Relaxed structures: I-42m Ag2ZnSnS4(001) on P63mc ZnO(11-20)

1 cell of Ag2ZnSnS4(001) on 1 of ZnO(11-20), with [100] along [0001]; the film is strained by +2.7% and −4.6% in the plane and +1.2% along its normal. The learned potential PET-MAD placed the film on the substrate, for up to three pairs of terminations. DFT then relaxed up to 6 Å on each side of the interface, with the rest of the substrate held and the rest of the film rigid, and the same atoms of each slab alone.

The interface (8 Ag, 28 O, 16 S, 4 Sn and 32 Zn atoms), relaxed in r2SCAN+rVV10:
88
Lattice="5.2019 0 0 0 5.5981 0 0 0 60.48" pbc="T T F"
O 3.242 0.98 7.74
O 0.642 4.628 7.742
Zn 5.065 0.711 7.985
Zn 2.465 4.895 7.988
Zn 2.601 1.911 9.31
Zn 0 3.692 9.309
O 0.631 1.843 9.361
O 3.232 3.761 9.36
O 3.218 0.95 10.958
Zn 5.193 0.916 10.992
O 0.618 4.651 10.959
Zn 2.592 4.683 10.993
O 0.627 1.866 12.581
Zn 2.603 1.866 12.581
Zn 0.002 3.732 12.581
O 3.228 3.732 12.581
Zn 0.002 0.933 14.197
O 3.228 0.933 14.197
O 0.627 4.665 14.197
Zn 2.603 4.665 14.197
O 0.627 1.866 15.812
Zn 2.603 1.866 15.812
Zn 0.002 3.732 15.812
O 3.228 3.732 15.812
Zn 0.002 0.933 17.429
O 3.228 0.933 17.429
O 0.627 4.665 17.429
Zn 2.603 4.665 17.429
O 0.627 1.866 19.045
Zn 2.603 1.866 19.045
Zn 0.002 3.732 19.045
O 3.228 3.732 19.045
Zn 0.002 0.933 20.661
O 3.228 0.933 20.661
O 0.627 4.665 20.661
Zn 2.603 4.665 20.661
O 0.627 1.866 22.277
Zn 2.603 1.866 22.277
Zn 0.002 3.732 22.277
O 3.228 3.732 22.277
O 3.226 0.934 23.896
Zn 5.198 0.919 23.868
O 0.63 4.66 23.888
Zn 2.605 4.665 23.897
O 0.637 1.853 25.468
Zn 2.61 1.875 25.514
Zn 0 3.71 25.486
O 3.232 3.742 25.51
Zn 5.199 0.875 27.037
O 3.231 0.952 27.15
O 0.647 4.622 27.113
Zn 2.624 4.676 27.166
O 0.664 1.803 28.615
Zn 5.154 3.587 28.62
Zn 2.576 1.993 28.697
O 3.272 3.76 28.724
Ag 5.09 0.324 30.058
S 3.014 1.292 31.05
S 0.798 3.914 31.055
Sn 4.38 2.75 32.427
Zn 1.788 5.509 32.475
S 0.513 1.298 33.853
S 3.077 4.165 33.883
Ag 1.825 2.709 35.536
Ag 4.425 5.505 35.524
S 3.163 1.332 37.19
S 0.473 4.07 37.191
Zn 4.414 2.706 38.603
Sn 1.814 5.505 38.605
S 0.485 1.352 40.018
S 3.158 4.072 40.02
Ag 1.824 2.706 41.673
Ag 4.426 5.508 41.685
S 3.074 1.271 43.34
S 0.562 4.131 43.339
Sn 4.415 2.706 44.753
Zn 1.813 5.505 44.752
S 0.557 1.273 46.169
S 3.086 4.151 46.167
Ag 1.825 2.709 47.834
Ag 4.425 5.505 47.822
S 3.156 1.365 49.486
S 0.498 4.06 49.485
Zn 4.424 2.715 50.935
Sn 1.826 5.513 50.899
S 0.249 1.094 52.351
S 3.406 4.336 52.353
Ag 1.819 2.723 52.748

The strained slab of I-42m Ag2ZnSnS4(001) alone (8 Ag, 16 S, 4 Sn and 4 Zn atoms), relaxed in r2SCAN+rVV10:
32
Lattice="5.2019 0 0 0 5.5981 0 0 0 35.84" pbc="T T F"
Ag 4.413 5.504 6.851
S 2.84 1.532 7.246
S 0.795 3.888 7.243
Sn 4.424 2.704 8.696
Zn 1.823 5.504 8.662
S 0.554 1.258 10.112
S 3.101 4.161 10.11
Ag 1.835 2.704 11.777
Ag 4.435 5.5 11.765
S 3.173 1.327 13.431
S 0.483 4.064 13.432
Zn 4.424 2.701 14.844
Sn 1.824 5.5 14.845
S 0.495 1.347 16.259
S 3.168 4.066 16.26
Ag 1.835 2.701 17.913
Ag 4.436 5.503 17.925
S 3.084 1.266 19.581
S 0.572 4.126 19.579
Sn 4.425 2.7 20.994
Zn 1.823 5.5 20.993
S 0.567 1.267 22.409
S 3.096 4.146 22.408
Ag 1.835 2.704 24.074
Ag 4.435 5.5 24.062
S 3.166 1.359 25.727
S 0.508 4.054 25.726
Sn 1.837 5.508 27.14
Zn 4.434 2.71 27.175
S 0.26 1.089 28.592
S 3.416 4.331 28.593
Ag 1.829 2.717 28.989
